Relaxed structures from a DFT study of Ti(CH3CH(CH3)O)3(CH3C(CH3)O) adsorbed on Al-terminated Al3Ti(110)

They can include metastable forms and reference structures, such as a clean host or a free molecule. Learned potentials proposed many of the starting structures, and made any amorphous part.

A slab (Al88C12H27O4Ti25), relaxed in rev-vdW-DF2 with the first 64 atoms held:
156
Lattice="13.8447 0 0 -3.1364 13.4847 0 0 0 27.5" pbc="T T F"
Al 2.4 0.843 6
Al 9.322 0.843 6
Al 0.277 2.528 6
Al 7.2 2.528 6
Al 5.077 4.214 6
Al 11.999 4.214 6
Al 2.954 5.9 6
Al 9.877 5.9 6
Al 0.832 7.585 6
Al 7.754 7.585 6
Al -1.291 9.271 6
Al 5.631 9.271 6
Al 3.509 10.956 6
Al 10.431 10.956 6
Al 1.386 12.642 6
Al 8.309 12.642 6
Al 0 0 7.355
Ti 6.922 0 7.355
Al 4.8 1.686 7.355
Ti 11.722 1.686 7.355
Ti 2.677 3.371 7.355
Al 9.599 3.371 7.355
Al 0.554 5.057 7.355
Ti 7.477 5.057 7.355
Ti -1.568 6.742 7.355
Al 5.354 6.742 7.355
Ti 3.232 8.428 7.355
Al 10.154 8.428 7.355
Al 1.109 10.114 7.355
Ti 8.031 10.114 7.355
Ti -1.014 11.799 7.355
Al 5.909 11.799 7.355
Al 2.4 0.843 8.71
Al 9.322 0.843 8.71
Al 0.277 2.528 8.71
Al 7.2 2.528 8.71
Al 5.077 4.214 8.71
Al 11.999 4.214 8.71
Al 2.954 5.9 8.71
Al 9.877 5.9 8.71
Al 0.832 7.585 8.71
Al 7.754 7.585 8.71
Al -1.291 9.271 8.71
Al 5.631 9.271 8.71
Al 3.509 10.956 8.71
Al 10.431 10.956 8.71
Al 1.386 12.642 8.71
Al 8.309 12.642 8.71
Ti 0 0 10.066
Al 6.922 0 10.066
Ti 4.8 1.686 10.066
Al 11.722 1.686 10.066
Al 2.677 3.371 10.066
Ti 9.599 3.371 10.066
Ti 0.554 5.057 10.066
Al 7.477 5.057 10.066
Al -1.568 6.742 10.066
Ti 5.354 6.742 10.066
Al 3.232 8.428 10.066
Ti 10.154 8.428 10.066
Ti 1.109 10.114 10.066
Al 8.031 10.114 10.066
Al -1.014 11.799 10.066
Ti 5.909 11.799 10.066
Al 2.402 0.835 11.413
Al 9.323 0.845 11.416
Al 0.282 2.525 11.387
Al 7.206 2.53 11.414
Al 5.087 4.214 11.411
Al 11.995 4.215 11.426
Al 2.961 5.897 11.367
Al 9.884 5.916 11.365
Al 0.83 7.576 11.441
Al -1.294 9.268 11.404
Al 5.623 9.278 11.407
Al 3.497 10.95 11.418
Al 10.421 10.963 11.364
Al 1.38 12.629 11.415
Al 8.305 12.652 11.415
Al 7.756 7.593 11.454
Ti 8.003 10.146 12.748
Ti 11.744 1.709 12.787
Ti 2.701 3.352 12.758
Ti 7.495 5.054 12.751
Ti 12.27 6.752 12.777
Ti 3.216 8.393 12.803
Al 10.116 8.458 12.845
Ti -1.045 11.77 12.785
Ti 3.779 13.478 12.78
Al 0.572 5.028 12.893
Al 0.001 0.012 12.955
Al 4.81 1.67 12.965
Al 9.638 3.399 13.019
Al 5.404 6.76 13.005
Al 5.888 11.81 12.966
Al 1.047 10.022 13.07
Al 0.327 2.502 14.016
Al 3.006 5.858 13.966
Al 9.866 5.926 14.025
Al 10.346 11.001 13.973
Al 2.418 0.819 14.06
Al 9.319 0.855 14.062
Al 7.21 2.527 14.057
Al 5.114 4.199 14.055
Al -1.397 9.286 14.143
Al 5.609 9.292 14.053
Al 3.488 10.94 14.063
Al 1.376 12.618 14.056
Al 8.276 12.673 14.056
Al 12.087 4.234 14.187
Al 0.797 7.429 14.245
Al 7.762 7.663 14.225
Ti 12.052 6.831 15.537
O 10.053 6.62 15.77
O -1.773 8.836 15.937
O 12.084 4.822 15.981
O 0.227 6.977 15.977
C 8.721 7.237 16.068
H -1.16 11.504 16.164
H 11.722 2.152 16.303
H 7.815 5.261 16.287
H 2.196 5.003 16.394
H 9.549 9.231 16.36
H 2.861 7.481 16.597
H 10.266 4.147 16.712
H 0.557 4.503 16.871
C 7.929 6.2 16.852
C 8.926 8.493 16.886
H -0.062 9.409 16.936
C 11.323 4.164 17.04
C 1.397 5.158 17.138
H 6.916 6.581 17.065
H 7.951 8.962 17.093
C -1.154 9.515 17.069
C -1.514 10.994 17.071
H 11.24 11.129 17.145
C 11.819 2.739 17.228
C 0.956 6.614 17.185
C 2.126 7.561 17.414
H 12.876 2.729 17.537
H 1.799 8.609 17.472
H 8.421 5.975 17.818
H 9.402 8.254 17.856
H -1.045 11.482 17.941
H 11.223 2.242 18.01
H 0.242 6.731 18.019
H 1.791 4.854 18.121
H 11.032 5.988 18.184
C 11.43 4.973 18.323
H 2.631 7.305 18.358
H -1.437 7.77 18.353
C -1.57 8.86 18.377
H 11.221 9.073 18.602
H 12.477 5.03 18.658
H 10.842 4.492 19.119
H -0.956 9.255 19.201

A slab (Al88C12H27O4Ti25), relaxed in rev-vdW-DF2 with the first 64 atoms held:
156
Lattice="13.8447 0 0 -3.1364 13.4847 0 0 0 27.5" pbc="T T F"
Al 2.4 0.843 6
Al 9.322 0.843 6
Al 0.277 2.528 6
Al 7.2 2.528 6
Al 5.077 4.214 6
Al 11.999 4.214 6
Al 2.954 5.9 6
Al 9.877 5.9 6
Al 0.832 7.585 6
Al 7.754 7.585 6
Al -1.291 9.271 6
Al 5.631 9.271 6
Al 3.509 10.956 6
Al 10.431 10.956 6
Al 1.386 12.642 6
Al 8.309 12.642 6
Al 0 0 7.355
Ti 6.922 0 7.355
Al 4.8 1.686 7.355
Ti 11.722 1.686 7.355
Ti 2.677 3.371 7.355
Al 9.599 3.371 7.355
Al 0.554 5.057 7.355
Ti 7.477 5.057 7.355
Ti -1.568 6.742 7.355
Al 5.354 6.742 7.355
Ti 3.232 8.428 7.355
Al 10.154 8.428 7.355
Al 1.109 10.114 7.355
Ti 8.031 10.114 7.355
Ti -1.014 11.799 7.355
Al 5.909 11.799 7.355
Al 2.4 0.843 8.71
Al 9.322 0.843 8.71
Al 0.277 2.528 8.71
Al 7.2 2.528 8.71
Al 5.077 4.214 8.71
Al 11.999 4.214 8.71
Al 2.954 5.9 8.71
Al 9.877 5.9 8.71
Al 0.832 7.585 8.71
Al 7.754 7.585 8.71
Al -1.291 9.271 8.71
Al 5.631 9.271 8.71
Al 3.509 10.956 8.71
Al 10.431 10.956 8.71
Al 1.386 12.642 8.71
Al 8.309 12.642 8.71
Ti 0 0 10.066
Al 6.922 0 10.066
Ti 4.8 1.686 10.066
Al 11.722 1.686 10.066
Al 2.677 3.371 10.066
Ti 9.599 3.371 10.066
Ti 0.554 5.057 10.066
Al 7.477 5.057 10.066
Al -1.568 6.742 10.066
Ti 5.354 6.742 10.066
Al 3.232 8.428 10.066
Ti 10.154 8.428 10.066
Ti 1.109 10.114 10.066
Al 8.031 10.114 10.066
Al -1.014 11.799 10.066
Ti 5.909 11.799 10.066
Al 2.392 0.848 11.407
Al 9.323 0.837 11.412
Al 0.282 2.542 11.418
Al 7.202 2.52 11.41
Al 5.081 4.208 11.371
Al 12.01 4.221 11.407
Al 2.963 5.903 11.443
Al 9.885 5.899 11.415
Al 0.832 7.589 11.408
Al 7.758 7.582 11.388
Al -1.301 9.278 11.376
Al 5.629 9.275 11.429
Al 3.493 10.944 11.361
Al 10.421 10.959 11.415
Al 8.307 12.64 11.416
Al 1.379 12.637 11.453
Ti 3.796 13.47 12.745
Ti 11.728 1.693 12.778
Ti 2.709 3.395 12.805
Ti 7.503 5.039 12.759
Ti -1.55 6.779 12.785
Ti 3.216 8.428 12.78
Ti 8.014 10.088 12.788
Ti -1.049 11.817 12.755
Al 5.388 6.734 12.893
Al 10.14 8.426 12.949
Al 1.065 10.136 12.855
Al 13.832 0.017 12.967
Al 4.797 1.637 12.997
Al 9.617 3.365 12.963
Al 0.629 5.138 13.043
Al 5.892 11.757 13.017
Al 5.132 4.172 13.972
Al 12.019 4.223 14.04
Al 7.792 7.546 14.019
Al -1.36 9.329 13.997
Al 3.484 10.955 14.012
Al 9.329 0.833 14.055
Al 2.377 0.862 14.053
Al 7.226 2.497 14.054
Al 0.291 2.556 14.063
Al 9.909 5.891 14.064
Al 10.394 10.979 14.058
Al 8.298 12.642 14.062
Al 0.775 7.67 14.162
Al 5.634 9.185 14.194
Al 1.324 12.629 14.216
Al 3.112 5.968 14.254
Ti 3.082 8.63 15.533
O 2.856 10.635 15.756
O 3.43 6.635 15.982
O 1.152 8.127 15.953
O 5.045 9.057 15.98
C 1.996 11.822 16.055
H 0.771 5.471 16.224
H 3.755 13.108 16.229
H -0.853 6.2 16.281
H 7.515 10.125 16.332
H 5.825 5.213 16.417
H 0.206 10.634 16.38
H 3.56 4.005 16.688
C 0.092 6.086 16.834
H 5.934 6.945 16.804
H 5.199 10.968 16.76
C 2.866 12.816 16.81
C 0.829 11.373 16.901
H 5.43 0.251 17.019
C 5.503 5.99 17.13
C 5.47 9.939 17.061
H 0.192 12.237 17.149
C 3.984 6.071 17.205
C 0.68 7.451 17.161
H -1.196 8.53 17.207
C 6.977 9.846 17.25
C 3.364 4.714 17.509
H 7.277 8.824 17.532
H 2.279 4.779 17.655
H -0.122 5.542 17.767
H 1.565 7.324 17.813
H 3.199 12.392 17.777
C -0.355 8.304 17.882
H 1.193 10.933 17.851
H 3.709 6.775 18.012
H 5.912 5.728 18.119
H 7.29 10.534 18.05
H 3.627 9.631 18.18
H 0.065 9.244 18.251
C 4.716 9.582 18.334
H 3.811 4.304 18.428
H -0.75 7.741 18.741
H 4.99 8.572 18.678
H 4.97 10.295 19.133

A slab (Al88C12H27O4Ti25), relaxed in rev-vdW-DF2 with the first 64 atoms held:
156
Lattice="13.8447 0 0 -3.1364 13.4847 0 0 0 27.5" pbc="T T F"
Al 2.4 0.843 6
Al 9.322 0.843 6
Al 0.277 2.528 6
Al 7.2 2.528 6
Al 5.077 4.214 6
Al 11.999 4.214 6
Al 2.954 5.9 6
Al 9.877 5.9 6
Al 0.832 7.585 6
Al 7.754 7.585 6
Al -1.291 9.271 6
Al 5.631 9.271 6
Al 3.509 10.956 6
Al 10.431 10.956 6
Al 1.386 12.642 6
Al 8.309 12.642 6
Al 0 0 7.355
Ti 6.922 0 7.355
Al 4.8 1.686 7.355
Ti 11.722 1.686 7.355
Ti 2.677 3.371 7.355
Al 9.599 3.371 7.355
Al 0.554 5.057 7.355
Ti 7.477 5.057 7.355
Ti -1.568 6.742 7.355
Al 5.354 6.742 7.355
Ti 3.232 8.428 7.355
Al 10.154 8.428 7.355
Al 1.109 10.114 7.355
Ti 8.031 10.114 7.355
Ti -1.014 11.799 7.355
Al 5.909 11.799 7.355
Al 2.4 0.843 8.71
Al 9.322 0.843 8.71
Al 0.277 2.528 8.71
Al 7.2 2.528 8.71
Al 5.077 4.214 8.71
Al 11.999 4.214 8.71
Al 2.954 5.9 8.71
Al 9.877 5.9 8.71
Al 0.832 7.585 8.71
Al 7.754 7.585 8.71
Al -1.291 9.271 8.71
Al 5.631 9.271 8.71
Al 3.509 10.956 8.71
Al 10.431 10.956 8.71
Al 1.386 12.642 8.71
Al 8.309 12.642 8.71
Ti 0 0 10.066
Al 6.922 0 10.066
Ti 4.8 1.686 10.066
Al 11.722 1.686 10.066
Al 2.677 3.371 10.066
Ti 9.599 3.371 10.066
Ti 0.554 5.057 10.066
Al 7.477 5.057 10.066
Al -1.568 6.742 10.066
Ti 5.354 6.742 10.066
Al 3.232 8.428 10.066
Ti 10.154 8.428 10.066
Ti 1.109 10.114 10.066
Al 8.031 10.114 10.066
Al -1.014 11.799 10.066
Ti 5.909 11.799 10.066
Al 2.387 0.837 11.417
Al 9.312 0.851 11.367
Al 0.271 2.517 11.416
Al 7.196 2.539 11.414
Al 5.078 4.217 11.415
Al 12.002 4.207 11.413
Al 2.961 5.902 11.414
Al 9.881 5.896 11.39
Al 0.841 7.585 11.412
Al 7.749 7.585 11.424
Al -1.284 9.268 11.37
Al 5.638 9.287 11.365
Al 10.427 10.946 11.432
Al 1.377 12.65 11.407
Al 8.305 12.64 11.407
Al 3.511 10.966 11.453
Ti 6.894 0.035 12.746
Ti 11.689 1.658 12.788
Ti 2.67 3.366 12.779
Ti 7.499 5.08 12.786
Ti -1.545 6.725 12.763
Ti 3.25 8.427 12.753
Ti 8.021 10.118 12.772
Ti -1.032 11.766 12.803
Al 5.874 11.833 12.841
Al 10.17 8.4 12.897
Al 4.778 1.698 12.965
Al 9.599 3.384 12.955
Al 0.563 5.041 12.967
Al 5.393 6.773 13.019
Al 1.159 10.133 13.008
Al 10.646 13.4 13.068
Al 9.241 0.887 13.978
Al 9.928 5.874 14.023
Al -1.241 9.235 13.972
Al 5.629 9.304 14.026
Al 2.379 0.829 14.062
Al 0.265 2.503 14.059
Al 7.167 2.559 14.055
Al 5.073 4.227 14.06
Al 12.016 4.188 14.061
Al 2.965 5.9 14.058
Al 0.868 7.572 14.056
Al 1.364 12.664 14.053
Al 7.842 7.598 14.186
Al 10.374 10.827 14.201
Al 3.526 11.042 14.219
Al 8.2 12.65 14.151
Ti 7.839 10.166 15.55
O 5.827 9.996 15.766
O 7.873 12.162 15.944
O 7.814 8.163 15.996
O 9.893 10.323 15.962
C 4.503 10.63 16.059
H 7.448 5.483 16.249
H 11.653 9.279 16.208
H 11.413 1.359 16.278
H 3.576 8.666 16.299
H 5.347 12.62 16.324
H 5.94 7.453 16.524
H -1.8 11.701 16.677
C 3.69 9.614 16.849
C 10.936 9.842 16.851
C 4.721 11.894 16.861
H 9.582 12.816 16.9
C 6.954 7.482 16.968
H 2.677 10.008 17.035
H 3.75 12.373 17.067
C 8.491 12.828 17.083
C 11.151 0.785 17.178
C 7.452 6.061 17.185
H 10.059 0.828 17.317
H 9.879 8.038 17.395
C -2.157 11.015 17.462
H 8.476 6.064 17.59
H 4.158 9.401 17.829
H 5.199 11.665 17.833
H 6.795 5.548 17.904
C 10.42 8.859 17.882
H 11.629 1.272 18.043
H -1.279 10.647 18.015
H 6.609 9.303 18.111
H 11.049 11.574 18.162
C 6.892 8.255 18.277
H 8.478 11.002 18.269
H 11.274 8.437 18.433
C 8.188 12.058 18.359
H 9.757 9.347 18.611
H 7.117 12.111 18.6
H 7.852 8.214 18.808
H 6.126 7.803 18.925
H 8.751 12.491 19.2

A slab (Al88C12H27O4Ti25), relaxed in rev-vdW-DF2 with the first 64 atoms held:
156
Lattice="13.8447 0 0 -3.1364 13.4847 0 0 0 27.5" pbc="T T F"
Al 2.4 0.843 6
Al 9.322 0.843 6
Al 0.277 2.528 6
Al 7.2 2.528 6
Al 5.077 4.214 6
Al 11.999 4.214 6
Al 2.954 5.9 6
Al 9.877 5.9 6
Al 0.832 7.585 6
Al 7.754 7.585 6
Al -1.291 9.271 6
Al 5.631 9.271 6
Al 3.509 10.956 6
Al 10.431 10.956 6
Al 1.386 12.642 6
Al 8.309 12.642 6
Al 0 0 7.355
Ti 6.922 0 7.355
Al 4.8 1.686 7.355
Ti 11.722 1.686 7.355
Ti 2.677 3.371 7.355
Al 9.599 3.371 7.355
Al 0.554 5.057 7.355
Ti 7.477 5.057 7.355
Ti -1.568 6.742 7.355
Al 5.354 6.742 7.355
Ti 3.232 8.428 7.355
Al 10.154 8.428 7.355
Al 1.109 10.114 7.355
Ti 8.031 10.114 7.355
Ti -1.014 11.799 7.355
Al 5.909 11.799 7.355
Al 2.4 0.843 8.71
Al 9.322 0.843 8.71
Al 0.277 2.528 8.71
Al 7.2 2.528 8.71
Al 5.077 4.214 8.71
Al 11.999 4.214 8.71
Al 2.954 5.9 8.71
Al 9.877 5.9 8.71
Al 0.832 7.585 8.71
Al 7.754 7.585 8.71
Al -1.291 9.271 8.71
Al 5.631 9.271 8.71
Al 3.509 10.956 8.71
Al 10.431 10.956 8.71
Al 1.386 12.642 8.71
Al 8.309 12.642 8.71
Ti 0 0 10.066
Al 6.922 0 10.066
Ti 4.8 1.686 10.066
Al 11.722 1.686 10.066
Al 2.677 3.371 10.066
Ti 9.599 3.371 10.066
Ti 0.554 5.057 10.066
Al 7.477 5.057 10.066
Al -1.568 6.742 10.066
Ti 5.354 6.742 10.066
Al 3.232 8.428 10.066
Ti 10.154 8.428 10.066
Ti 1.109 10.114 10.066
Al 8.031 10.114 10.066
Al -1.014 11.799 10.066
Ti 5.909 11.799 10.066
Al 2.409 0.833 11.356
Al 9.333 0.841 11.419
Al 0.274 2.512 11.404
Al 7.214 2.527 11.412
Al 11.985 4.217 11.439
Al 2.965 5.892 11.369
Al 9.866 5.911 11.364
Al 0.828 7.595 11.426
Al 7.75 7.591 11.418
Al -1.303 9.279 11.385
Al 5.626 9.271 11.412
Al 3.514 10.952 11.416
Al 10.424 10.96 11.418
Al 1.396 12.642 11.419
Al 8.305 12.648 11.416
Al 5.08 4.212 11.458
Ti 2.659 3.329 12.705
Ti 12.25 6.776 12.733
Ti 11.744 1.704 12.787
Ti 7.49 5.051 12.767
Ti 3.222 8.418 12.762
Ti 8.022 10.12 12.787
Ti -1.008 11.795 12.77
Ti 3.8 13.483 12.783
Al 0.529 5.046 12.86
Al 5.356 6.719 12.937
Al 4.833 1.717 12.965
Al 9.621 3.374 12.999
Al 10.134 8.447 12.952
Al 1.108 10.108 12.986
Al 5.911 11.802 12.976
Al -3.131 13.479 12.965
Al 2.458 0.816 13.956
Al 9.847 5.929 13.96
Al 2.949 5.955 14.017
Al -1.326 9.279 14.007
Al 9.347 0.852 14.07
Al 7.225 2.521 14.059
Al 7.739 7.585 14.066
Al 5.617 9.261 14.058
Al 3.51 10.936 14.066
Al 10.42 10.957 14.07
Al 1.411 12.636 14.061
Al 8.315 12.662 14.065
Al 0.302 2.503 14.151
Al 5.13 4.207 14.199
Al 12.021 4.291 14.238
Al 0.785 7.577 14.192
Ti 0.781 4.95 15.523
O 2.783 5.146 15.719
O 0.746 2.933 15.94
C 4.137 4.586 16.025
O 12.607 4.805 15.96
O 0.753 6.967 15.978
H 0.048 0.313 16.136
H 3.359 2.569 16.288
H 4.97 6.593 16.283
H 1.163 9.617 16.277
H 10.684 6.822 16.413
H 9.941 4.379 16.513
H 2.59 7.612 16.683
C 3.971 3.309 16.823
C 4.879 5.641 16.832
H -1.516 7.261 16.923
H 12.872 2.424 16.961
H 4.958 2.861 17.02
C 1.536 7.606 17.024
H 1.51 0.614 17.121
C 0.425 0.79 17.054
C 0.118 2.281 17.075
H 5.9 5.291 17.056
C 11.869 5.152 17.163
C 11.468 6.622 17.161
C 1.063 9.04 17.21
H 10.955 3.173 17.346
C 10.664 4.233 17.333
H 0.01 9.071 17.529
H 3.495 3.519 17.801
H 4.365 5.839 17.793
H -0.06 0.298 17.911
H 12.559 4.982 18.009
H 1.676 9.537 17.978
H 1.811 5.777 18.163
H 11.073 6.9 18.151
H 10.151 4.464 18.279
C 1.428 6.798 18.307
C 0.586 2.914 18.377
H 0.465 4.007 18.371
H 1.645 2.686 18.561
H 0.383 6.753 18.652
H 2.031 7.264 19.1
H -0.003 2.519 19.218
